Relaxed structures from a DFT study of an O vacancy near the interface of amorphous Al2O3 on amorphous InGa3Zn2O8

They can include metastable forms and reference structures, such as a clean host or a free molecule. Learned potentials proposed many of the starting structures, and made any amorphous part.

A reaction's end (Al52Ga30HIn10O157Zn20, charge +1), relaxed in r2SCAN:
270
Lattice="11 0 0 0 11 0 0 0 25.3497" pbc="T T T"
Ga 8.356 3.806 0.159
O 7.723 9.393 0.26
O 0.455 9.886 0.304
In 2.533 3.861 0.378
Zn 7.536 0.304 0.695
Zn 3.664 0.679 0.656
O 5.648 7.123 0.731
Ga 9.546 8.914 0.764
Ga 5.592 5.123 0.974
Ga 3.678 7.261 0.954
O 3.737 5.394 1.137
O 8.853 5.422 1.068
In 10.856 6.079 1.141
O 1.558 7.527 1.081
O 5.785 3.138 1.188
O 8.969 2.786 1.585
O 3.301 10.042 1.631
O 0.277 0.97 1.742
O 2.945 2.265 1.658
Zn 10.92 2.864 1.661
H 1.388 7.825 1.987
Zn 1.474 10.414 2.023
O 8.974 10.466 2.072
O 6.248 0.34 2.166
O 0.675 4.482 2.347
O 9.907 7.683 2.315
Ga 6.029 2.07 2.628
O 6.013 5.46 2.81
Zn 8.319 6.346 2.768
O 3.954 7.79 2.75
Ga 10.14 0.339 3.195
O 7.28 7.936 3.151
Zn 8.72 3.605 3.279
Ga 5.64 7.238 3.35
Ga 3.856 9.798 3.375
In 7.286 9.969 3.398
Ga 2.812 2.043 3.461
O 0.325 9.856 3.606
O 1.055 6.813 3.79
O 2.713 0.287 3.898
O 4.628 2.505 3.871
Zn 4.771 4.548 3.924
Ga 10.709 8.073 3.947
O 7.249 2.444 3.951
Ga 1.254 4.868 4.051
O 9.96 1.897 4.242
O 8.733 5.187 4.291
O 5.415 9.77 4.344
Zn 2.87 7.136 4.418
O 1.727 2.96 4.569
O 3.099 5.194 4.66
O 8.681 10.693 4.852
O 2.983 8.956 5.011
Zn 1.588 10.328 5.119
Ga 8.284 1.522 5.225
O 5.102 7.218 5.153
Ga 5.488 2.432 5.577
O 5.895 4.249 5.626
O 10.042 7.999 5.626
Zn 10.698 2.942 5.825
O 0.511 4.749 5.784
Ga 4.663 8.901 5.962
O 6.653 1.128 6.133
In 7.818 4.975 6.199
Zn 4.811 5.855 6.425
O 8.755 2.868 6.497
In 2.424 3.885 6.52
Zn 10.745 6.345 6.625
O 4.022 2.439 6.717
In 9.097 9.564 6.656
O 0.555 10.32 6.686
O 4.547 10.488 6.977
O 7.056 9.146 7.134
O 0.935 2.495 7.417
O 1.346 7.088 7.45
O 9.183 5.737 7.482
Ga 6.33 10.809 7.464
O 6.32 6.003 7.644
O 3.619 5.111 7.735
Zn 1.483 0.622 7.76
O 4.227 8.073 7.766
Ga 0.848 8.773 7.773
O 8.769 0.232 8.051
Ga 4.421 1.944 8.438
In 8.029 2.24 8.479
O 10.099 8.886 8.463
Ga 3.853 9.81 8.644
O 6.111 1.223 8.709
Zn 2.894 6.734 8.693
In 6.185 7.824 8.758
O 3.13 0.757 8.882
O 2.03 9.539 8.905
Ga 5.458 4.841 8.96
O 7.129 4.015 9.119
Ga 0.362 2.762 9.2
Zn 8.773 5.153 9.262
O 9.642 3.234 9.513
O 5.535 9.762 9.54
O 0.243 0.877 9.654
O 4.489 3.317 9.652
Ga 9.584 10.925 9.741
O 1.624 3.971 9.792
O 4.862 6.322 9.949
Ga 9.51 7.924 9.92
O 7.79 7.317 9.963
O 10.1 6.252 10.331
Zn 1.908 0.067 10.366
O 8.216 1.007 10.537
Zn 6.294 0.28 10.567
O 2.151 6.955 10.615
Ga 3.076 3.36 10.819
O 9.806 9.492 10.976
In 0.781 5.432 11.149
O 3.017 9.833 11.311
O 2.436 1.771 11.52
In 9.134 2.592 11.648
Zn 7.834 6.319 11.736
Ga 4.423 6.388 11.753
Ga 2.215 8.324 11.896
O 5.31 1.05 12.049
O 10.993 3.541 11.96
O 3.52 4.692 12.034
O 8.232 4.476 12.142
O 6.074 6.92 12.394
Zn 3.678 0.182 12.537
O 10.294 1.104 12.825
Ga 1.077 1.574 12.816
Ga 9.858 9.12 12.832
O 8.504 7.853 12.943
O 3.496 7.488 12.981
O 0.642 8.347 12.979
O 0.634 5.654 13.265
Ga 6.18 1.885 13.401
O 1.967 0.081 13.503
Ga 6.743 8.252 13.529
O 8.028 2.129 13.609
O 5.989 3.698 13.654
Al 0.058 4.066 13.676
Al 7.831 4.101 13.827
Zn 4.109 4.16 13.764
O 6.57 10.049 13.763
O 1.289 2.871 14.075
Al 0.721 7.069 14.254
O 9.725 10.04 14.419
Ga 9.451 0.962 14.585
O 9.557 4.041 14.593
O 7.513 5.617 14.783
Al 3.757 7.51 14.827
O 4.224 5.716 15.019
O 5.523 1.374 15.106
O 5.793 7.623 15.086
O 3.384 9.318 15.08
Al 2.016 10.484 15.142
O 2.102 6.797 15.259
O 10.352 7.294 15.302
Al 6.49 10.857 15.302
O 3.307 3.443 15.499
Al 5.899 5.793 15.624
Al 8.8 6.498 15.719
Al 1.461 2.519 15.849
O 8.086 0.381 15.902
O 10.56 1.917 15.902
Al 2.565 5.137 15.879
Al 9.974 9.003 15.915
O 2.309 0.968 16.036
O 0.693 9.664 16.046
O 0.861 4.289 16.137
O 8.301 8.226 16.081
Al 4.816 2.712 16.158
Al 9.892 3.603 16.406
O 5.868 4.128 16.48
O 5.77 9.82 16.508
Al 6.626 8.226 16.721
Al 4.1 9.385 16.721
O 8.177 2.882 16.942
O 9.058 5.204 16.928
O 4.102 7.669 16.988
O 6.748 6.378 17.177
Al 7.402 4.426 17.36
Al 8.061 1.223 17.469
O 4.377 1.945 17.645
O 2.701 5.329 17.618
O 2.939 10.204 17.642
O 1.611 2.535 17.809
Al 1.183 9.624 17.785
Al 2.747 1.029 17.914
Al 2.953 6.999 18.14
O 10.278 9.116 18.145
Al 1.26 4.358 18.246
O 6.627 0.626 18.321
O 10.373 3.481 18.274
O 1.484 7.962 18.259
O 6.94 8.551 18.446
O 9.44 0.822 18.505
O 0.969 0.208 18.614
Al 0.005 1.816 18.575
O 0.207 5.738 18.661
Al 7.348 6.853 18.918
Al 9.561 5.071 19.047
Al 10.843 7.446 19.007
O 7.623 4.757 19.095
O 9.082 6.875 19.131
Al 5.209 1.551 19.181
Al 6.472 10.071 19.354
Al 9.544 10.25 19.36
O 4.823 9.349 19.634
O 3.484 0.932 19.662
O 3.572 6.817 19.762
O 2.003 4.236 20.005
O 6.046 2.895 20.108
O 6.059 6.432 20.063
O 8.04 10.055 20.235
O 0.542 1.899 20.297
Al 1.07 0.152 20.497
Al 6.219 4.693 20.488
O 5.784 0.438 20.605
Al 4.999 7.82 20.598
O 2.193 9.744 20.609
O 0.266 7.526 20.741
Al 3.877 10.467 20.665
O 9.81 4.809 20.843
Al 3.032 5.486 20.762
O 10.52 10.328 20.8
Al 1.432 3.065 21.203
Al 6.618 1.781 21.44
O 4.465 4.601 21.354
Al 1.843 8.141 21.532
O 6.331 8.521 21.632
Al 0.155 5.886 21.688
O 8.323 2.223 21.929
O 1.951 6.269 21.906
O 3.697 8.213 21.866
Al 7.703 9.497 21.884
O 7.25 4.816 22.015
Al 8.837 3.985 22.074
O 2.795 2.436 22.206
O 1.102 0.376 22.308
O 0.599 4.033 22.381
O 4.01 10.92 22.486
Al 4.225 3.39 22.623
Al 10.729 10.143 22.599
O 9.203 9.048 22.742
O 7.185 0.028 22.849
O 5.715 2.441 22.815
Al 2.587 0.841 23.026
O 0.961 8.829 23.12
O 10.242 6.235 23.154
Al 8.493 1.228 23.436
Al 6.682 5.733 23.432
O 5.102 6.347 23.444
Al 4.361 7.883 23.417
Al 5.467 10.764 23.518
O 9.3 3.809 23.84
Al 9.368 7.576 23.758
O 10.022 0.422 23.886
Al 0.065 4.046 24.013
O 7.668 7.089 24.037
O 5.461 9.112 24.128
O 4.106 3.449 24.389
O 2.177 0.621 24.697
Al 5.769 2.586 24.725
O 3.112 8.029 24.678
O 7.61 1.907 24.825
O 6.682 4.512 24.791
Al 1.453 8.645 24.821
O 5.215 0.849 24.883
O 0.473 2.614 25.04
O 1.007 5.137 25.02
Al 6.637 8.165 25.05
Al 0.421 0.771 25.155

A reaction's end (Al52Ga30HIn10O157Zn20, charge +1), relaxed in HSE06:
270
Lattice="11 0 0 0 11 0 0 0 25.3497" pbc="T T T"
Ga 8.453 4.078 0.187
O 7.853 9.39 0.231
O 0.254 9.862 0.247
In 2.575 3.902 0.376
Zn 7.434 0.302 0.683
Zn 3.598 0.704 0.657
O 5.664 7.194 0.713
Ga 5.564 5.235 0.945
Ga 3.509 7.358 0.93
O 1.535 7.675 0.97
Ga 9.549 9.164 0.968
O 3.714 5.489 1.08
O 9.076 5.621 1.077
O 5.754 3.188 1.178
In 0.132 6.185 1.371
O 8.999 2.962 1.542
Zn 10.949 2.877 1.577
O 0.28 0.952 1.7
O 2.923 2.297 1.658
O 3.234 10.112 1.677
Zn 1.367 10.172 1.919
O 8.932 10.594 2.144
O 6.23 0.37 2.206
O 9.919 7.858 2.287
O 0.768 4.413 2.378
Ga 6.041 2.127 2.608
Zn 8.361 6.456 2.741
O 3.95 7.839 2.707
O 6.001 5.52 2.775
O 7.273 8.026 3.103
Ga 10.19 0.433 3.196
Zn 8.736 3.677 3.279
Ga 5.637 7.3 3.296
Ga 3.824 9.846 3.39
Ga 2.837 2.049 3.462
In 7.254 10.037 3.487
O 0.333 9.925 3.612
O 0.933 6.732 3.719
O 7.295 2.479 3.898
O 4.648 2.563 3.853
Zn 4.784 4.608 3.916
Ga 10.742 8.135 3.934
O 2.822 0.342 4.034
Ga 1.279 4.797 4.093
Zn 2.792 7.139 4.218
O 9.978 1.943 4.264
O 8.696 5.271 4.276
O 5.381 9.75 4.353
O 1.79 2.953 4.623
O 3.093 5.241 4.634
O 8.663 10.735 4.904
O 2.922 8.911 4.963
O 5.124 7.219 5.113
Zn 1.61 10.369 5.13
Ga 8.274 1.568 5.208
Ga 5.446 2.47 5.572
O 5.891 4.269 5.616
O 10.069 8.059 5.607
O 0.523 4.737 5.814
Zn 10.658 2.967 5.916
Ga 4.575 8.847 5.928
O 6.611 1.148 6.061
In 7.788 5.015 6.179
Zn 4.785 5.892 6.414
O 8.715 2.886 6.499
In 2.421 3.869 6.555
Zn 10.739 6.371 6.6
O 4.028 2.449 6.748
In 9.137 9.615 6.686
O 0.597 10.32 6.71
O 4.515 10.441 6.949
O 7.114 9.204 7.196
O 9.175 5.735 7.445
Ga 6.283 10.822 7.353
O 0.93 2.509 7.466
O 1.323 7.087 7.481
O 6.303 6.022 7.636
O 3.615 5.105 7.729
O 4.221 8.05 7.741
Zn 1.471 0.635 7.803
Ga 0.86 8.777 7.801
O 8.892 0.294 8.067
Ga 4.438 1.933 8.458
In 8.036 2.23 8.494
O 10.107 8.871 8.465
Ga 3.856 9.789 8.634
O 6.124 1.176 8.667
Zn 2.877 6.718 8.705
In 6.183 7.837 8.751
O 3.15 0.74 8.882
Ga 5.449 4.848 8.947
O 2.049 9.52 8.937
O 7.117 4.007 9.069
Zn 8.773 5.149 9.223
Ga 0.364 2.764 9.256
O 9.637 3.231 9.527
O 5.484 9.716 9.578
O 0.275 0.887 9.704
O 4.487 3.313 9.653
O 1.623 3.973 9.841
Ga 9.608 10.952 9.777
Ga 9.49 7.927 9.914
O 4.857 6.317 9.952
O 7.778 7.311 9.953
O 10.075 6.254 10.336
Zn 1.957 0.069 10.39
O 8.218 1.012 10.55
Zn 6.289 0.245 10.554
O 2.132 6.931 10.641
Ga 3.087 3.361 10.843
O 9.793 9.489 10.98
In 0.743 5.436 11.162
O 2.999 9.813 11.367
O 2.45 1.773 11.548
In 9.132 2.59 11.671
Zn 7.834 6.312 11.743
Ga 4.436 6.375 11.761
Ga 2.216 8.293 11.92
O 10.972 3.55 11.967
O 3.572 4.674 12.049
O 5.338 1.015 12.07
O 8.215 4.457 12.16
O 6.077 6.912 12.407
Zn 3.707 0.139 12.575
O 10.316 1.114 12.844
Ga 9.86 9.096 12.833
Ga 1.104 1.554 12.851
O 8.498 7.849 12.947
O 3.502 7.461 12.998
O 0.636 8.32 12.991
O 0.629 5.638 13.273
Ga 6.198 1.854 13.424
O 1.994 0.079 13.549
Ga 6.743 8.235 13.548
O 8.042 2.106 13.62
O 6.006 3.662 13.694
Al 0.054 4.051 13.682
Al 7.834 4.083 13.846
Zn 4.137 4.151 13.786
O 6.562 10.026 13.798
O 1.293 2.872 14.088
Al 0.721 7.045 14.267
O 9.726 10.028 14.412
Ga 9.458 0.954 14.591
O 9.559 4.029 14.607
O 7.518 5.596 14.807
Al 3.756 7.486 14.848
O 4.232 5.7 15.044
O 5.531 1.353 15.127
O 5.804 7.601 15.107
O 3.389 9.294 15.1
Al 2.03 10.47 15.181
O 2.102 6.766 15.266
O 10.347 7.276 15.306
Al 6.495 10.836 15.331
O 3.317 3.428 15.512
Al 5.905 5.777 15.645
Al 8.799 6.482 15.744
O 8.093 0.367 15.913
O 10.564 1.907 15.904
Al 1.46 2.511 15.862
Al 2.572 5.114 15.896
Al 9.977 8.988 15.894
O 2.307 0.963 16.058
O 8.312 8.213 16.096
O 0.687 9.649 16.055
Al 4.822 2.696 16.177
O 0.869 4.273 16.155
Al 9.899 3.585 16.415
O 5.872 4.113 16.503
O 5.774 9.795 16.533
Al 6.637 8.205 16.735
Al 4.104 9.355 16.741
O 9.068 5.187 16.945
O 8.185 2.87 16.951
O 4.096 7.641 16.994
O 6.766 6.361 17.186
Al 7.41 4.41 17.369
Al 8.069 1.213 17.476
O 2.702 5.308 17.632
O 2.928 10.187 17.63
O 4.381 1.929 17.662
O 1.617 2.523 17.824
Al 1.175 9.605 17.794
Al 2.749 1.014 17.924
Al 2.948 6.977 18.148
O 10.291 9.099 18.167
O 6.634 0.617 18.327
O 10.383 3.466 18.276
Al 1.262 4.34 18.256
O 1.486 7.944 18.262
O 9.454 0.815 18.501
O 6.94 8.521 18.461
O 0.973 0.195 18.618
Al 0.016 1.806 18.581
O 0.215 5.721 18.672
Al 7.355 6.825 18.931
Al 9.566 5.053 19.039
Al 10.846 7.431 19.01
O 7.623 4.743 19.102
O 9.088 6.853 19.134
Al 5.213 1.531 19.196
Al 6.471 10.053 19.35
Al 9.556 10.247 19.355
O 4.816 9.341 19.61
O 3.486 0.908 19.669
O 3.586 6.796 19.761
O 2.008 4.228 20.027
O 6.052 2.873 20.131
O 6.065 6.41 20.075
O 8.046 10.065 20.215
O 0.561 1.889 20.299
Al 1.077 0.141 20.492
Al 6.227 4.672 20.503
O 5.785 0.42 20.607
Al 5.004 7.811 20.578
O 2.189 9.731 20.614
O 0.277 7.503 20.735
Al 3.876 10.438 20.669
O 9.823 4.772 20.823
Al 3.051 5.473 20.774
O 10.523 10.326 20.793
Al 1.444 3.047 21.22
O 4.473 4.578 21.373
Al 6.635 1.754 21.457
Al 1.845 8.13 21.534
Al 0.188 5.841 21.637
O 6.337 8.536 21.59
O 3.715 8.229 21.846
O 8.327 2.257 21.945
O 1.967 6.268 21.902
Al 7.684 9.536 21.863
O 7.256 4.827 22.03
Al 8.853 4.011 22.09
O 2.794 2.414 22.244
O 1.097 0.366 22.298
O 0.617 4.033 22.386
O 4.007 10.913 22.491
Al 4.238 3.359 22.633
Al 10.717 10.156 22.585
O 9.182 9.064 22.713
O 7.184 0.076 22.806
O 5.719 2.407 22.834
Al 2.572 0.805 23.036
O 10.229 6.176 23.071
O 0.913 8.813 23.105
Al 6.676 5.762 23.425
O 5.116 6.402 23.432
Al 4.423 7.965 23.399
Al 8.486 1.276 23.452
Al 5.474 10.826 23.507
Al 9.354 7.533 23.58
O 10.006 0.444 23.852
O 9.311 3.827 23.861
Al 0.081 4.082 24.022
O 7.693 7.104 24.003
O 5.576 9.168 24.095
O 4.143 3.475 24.392
O 3.173 8.207 24.624
O 2.12 0.504 24.693
O 7.576 1.867 24.839
Al 5.794 2.582 24.759
O 6.745 4.61 24.841
Al 1.445 8.638 24.791
O 5.18 0.854 24.907
O 0.496 2.603 24.987
Al 6.697 8.186 25.046
Al 0.381 0.786 25.125
O 0.999 5.122 25.087
H 9.999 7.887 25.088

A reaction's end (Al52Ga30HIn10O157Zn20, charge +1), relaxed in HSE06:
270
Lattice="11 0 0 0 11 0 0 0 25.3497" pbc="T T T"
Ga 8.426 4.07 0.18
In 2.49 3.816 0.314
O 7.415 9.322 0.472
Zn 7.13 0.259 0.596
O 5.526 7.043 0.646
Zn 3.614 0.73 0.703
Ga 3.534 7.222 0.934
Ga 5.484 5.102 0.971
O 9.046 5.634 1.024
O 1.481 7.787 0.99
Ga 9.163 8.871 0.989
O 5.735 3.136 1.174
O 3.63 5.362 1.156
O 0.221 0.949 1.521
O 8.921 2.964 1.548
In 0.106 6.2 1.469
Zn 10.862 2.872 1.584
O 2.913 2.311 1.702
O 3.269 10.114 1.671
Zn 1.417 9.704 1.818
O 8.907 10.438 2.136
O 6.155 0.365 2.265
O 0.643 4.389 2.439
O 9.818 7.713 2.418
Ga 6.025 2.123 2.645
O 3.916 7.79 2.691
O 5.97 5.478 2.78
Zn 8.301 6.341 2.785
Ga 10.237 0.352 2.996
O 7.229 7.95 3.105
Zn 8.733 3.606 3.315
Ga 5.591 7.263 3.32
Ga 3.831 9.87 3.395
Ga 2.818 2.04 3.49
O 0.37 9.846 3.497
In 7.239 9.981 3.455
O 0.952 6.72 3.702
O 7.277 2.439 3.939
O 4.633 2.564 3.884
Zn 4.756 4.59 3.946
Ga 10.72 8.093 3.977
O 2.854 0.343 4.075
Ga 1.249 4.778 4.115
O 9.979 1.797 4.17
O 8.695 5.196 4.311
Zn 2.802 7.109 4.254
O 5.375 9.689 4.36
O 1.733 2.909 4.649
O 3.061 5.192 4.665
O 2.901 8.903 4.952
O 8.581 10.633 4.951
O 5.04 7.182 5.116
Zn 1.572 10.357 5.069
Ga 8.299 1.473 5.185
Ga 5.465 2.454 5.589
O 5.901 4.255 5.635
O 10.117 8.036 5.665
Zn 10.728 2.863 5.829
O 0.511 4.705 5.835
Ga 4.536 8.832 5.939
O 6.63 1.148 6.108
In 7.809 4.943 6.215
Zn 4.805 5.864 6.439
O 8.788 2.806 6.452
In 2.421 3.857 6.572
Zn 10.751 6.325 6.649
In 9.106 9.567 6.707
O 0.606 10.314 6.678
O 4.038 2.441 6.762
O 4.506 10.426 6.959
O 7.092 9.171 7.238
Ga 6.275 10.798 7.355
O 0.95 2.47 7.46
O 9.173 5.712 7.468
O 1.345 7.067 7.481
O 6.312 6.019 7.649
O 3.628 5.083 7.75
Zn 1.511 0.603 7.777
O 4.211 8.039 7.752
Ga 0.865 8.764 7.756
O 8.892 0.254 8.082
O 10.121 8.832 8.445
Ga 4.452 1.919 8.47
In 8.049 2.188 8.451
O 6.126 1.141 8.686
Zn 2.891 6.711 8.7
Ga 3.853 9.778 8.653
In 6.178 7.821 8.775
O 3.159 0.731 8.899
Ga 5.455 4.828 8.941
O 2.034 9.524 8.912
O 7.125 3.968 8.995
Ga 0.366 2.743 9.236
Zn 8.781 5.115 9.242
O 9.635 3.204 9.511
O 5.465 9.687 9.616
O 0.266 0.88 9.718
O 4.508 3.296 9.671
O 1.63 3.953 9.824
Ga 9.605 10.947 9.791
Ga 9.505 7.898 9.891
O 4.878 6.296 9.957
O 7.792 7.284 9.957
O 10.107 6.236 10.317
Zn 1.937 0.066 10.381
Zn 6.285 0.232 10.562
O 8.215 0.997 10.563
O 2.181 6.922 10.652
Ga 3.093 3.352 10.837
O 9.796 9.467 10.959
In 0.774 5.427 11.145
O 2.984 9.823 11.361
O 2.452 1.773 11.556
In 9.128 2.592 11.65
Zn 7.805 6.317 11.742
Ga 4.405 6.385 11.751
O 10.97 3.555 11.949
Ga 2.215 8.302 11.919
O 3.552 4.678 12.045
O 5.328 1.019 12.072
O 8.204 4.46 12.14
O 6.051 6.932 12.399
Zn 3.687 0.158 12.568
O 10.312 1.141 12.839
Ga 1.1 1.568 12.85
Ga 9.85 9.085 12.801
O 8.483 7.85 12.944
O 3.491 7.474 13.009
O 0.63 8.32 12.975
O 0.645 5.637 13.257
Ga 6.191 1.866 13.415
Ga 6.727 8.253 13.532
O 1.976 0.089 13.556
O 8.035 2.121 13.616
O 6 3.675 13.686
Al 0.045 4.058 13.658
Al 7.831 4.093 13.832
Zn 4.134 4.168 13.778
O 6.567 10.044 13.795
O 1.285 2.889 14.088
Al 0.728 7.044 14.245
O 9.722 10.047 14.362
Ga 9.452 0.978 14.574
O 9.558 4.048 14.592
O 7.514 5.611 14.789
Al 3.75 7.506 14.856
O 4.232 5.717 15.042
O 5.539 1.373 15.128
O 5.809 7.622 15.102
O 3.371 9.314 15.103
Al 2.011 10.487 15.191
O 2.095 6.776 15.266
O 10.342 7.291 15.264
Al 6.5 10.857 15.326
O 3.317 3.443 15.508
Al 5.908 5.796 15.637
Al 8.797 6.496 15.72
Al 9.97 9.006 15.814
O 8.108 0.374 15.909
O 10.558 1.929 15.898
Al 1.446 2.526 15.863
Al 2.575 5.124 15.887
O 2.296 0.983 16.063
O 8.325 8.235 16.087
O 0.652 9.681 16.071
Al 4.827 2.716 16.173
O 0.863 4.288 16.169
Al 9.899 3.607 16.408
O 5.878 4.134 16.502
O 5.769 9.817 16.523
Al 6.643 8.234 16.72
Al 4.097 9.385 16.739
O 8.192 2.883 16.942
O 9.067 5.206 16.922
O 4.094 7.665 16.972
O 6.774 6.388 17.174
Al 7.423 4.425 17.359
Al 8.087 1.227 17.471
O 2.704 5.327 17.621
O 2.911 10.207 17.629
O 4.384 1.943 17.655
O 1.611 2.548 17.834
Al 1.153 9.633 17.819
Al 2.745 1.037 17.926
Al 2.943 7 18.117
Al 1.251 4.372 18.235
O 6.651 0.632 18.32
O 10.372 3.495 18.295
O 1.486 7.961 18.251
O 10.32 9.131 18.252
O 6.954 8.552 18.447
O 9.461 0.848 18.522
O 0.976 0.241 18.642
Al 0.019 1.845 18.611
O 0.202 5.749 18.656
Al 7.364 6.857 18.905
Al 10.838 7.457 19
O 7.642 4.752 19.095
Al 9.569 5.081 19.065
O 9.086 6.872 19.132
Al 5.225 1.54 19.184
Al 6.5 10.078 19.357
Al 9.58 10.29 19.393
O 4.836 9.374 19.582
O 3.504 0.92 19.666
O 3.596 6.833 19.726
O 1.988 4.28 20.006
O 6.074 6.429 20.036
O 6.061 2.896 20.106
O 8.071 10.073 20.233
O 0.556 1.94 20.341
Al 1.093 0.193 20.513
Al 6.23 4.697 20.472
Al 5.031 7.836 20.528
O 5.821 0.441 20.606
O 2.18 9.755 20.561
Al 3.872 10.437 20.649
Al 3.057 5.505 20.727
O 0.259 7.521 20.726
O 10.534 10.395 20.839
O 9.814 4.847 20.883
Al 1.418 3.146 21.23
O 4.482 4.612 21.317
Al 6.631 1.796 21.436
Al 1.857 8.155 21.446
O 6.361 8.543 21.559
Al 0.189 5.928 21.687
O 3.726 8.281 21.779
O 1.999 6.322 21.869
Al 7.722 9.514 21.872
O 8.328 2.23 21.957
O 7.256 4.81 22.002
Al 8.834 3.978 22.077
O 2.811 2.512 22.173
O 1.173 0.367 22.33
O 0.637 4.159 22.419
O 4.019 10.954 22.457
Al 4.255 3.431 22.612
Al 10.771 10.175 22.604
O 5.711 2.428 22.813
O 9.218 9.072 22.761
O 7.2 0.011 22.859
Al 2.645 0.932 22.987
O 0.966 8.775 23.003
O 10.366 6.305 23.259
O 5.168 6.366 23.314
Al 4.395 7.875 23.306
Al 6.719 5.725 23.422
Al 8.487 1.228 23.464
Al 5.465 10.778 23.476
O 10.066 0.494 23.847
O 9.286 3.956 23.835
Al 9.364 7.623 23.783
Al 0.029 4.396 24.031
O 7.68 7.11 24.044
O 5.452 9.111 24.039
O 4.149 3.5 24.377
O 3.17 7.924 24.566
Al 1.519 8.432 24.633
O 2.262 0.951 24.66
Al 5.806 2.59 24.724
O 7.578 1.87 24.821
O 6.709 4.561 24.824
O 5.237 0.812 24.904
Al 0.5 0.988 25.036
O 0.473 2.83 24.984
Al 6.51 8.099 25.021
O 1.046 5.295 25.149
O 0.72 10.009 25.247
H 10.8 9.641 25.284
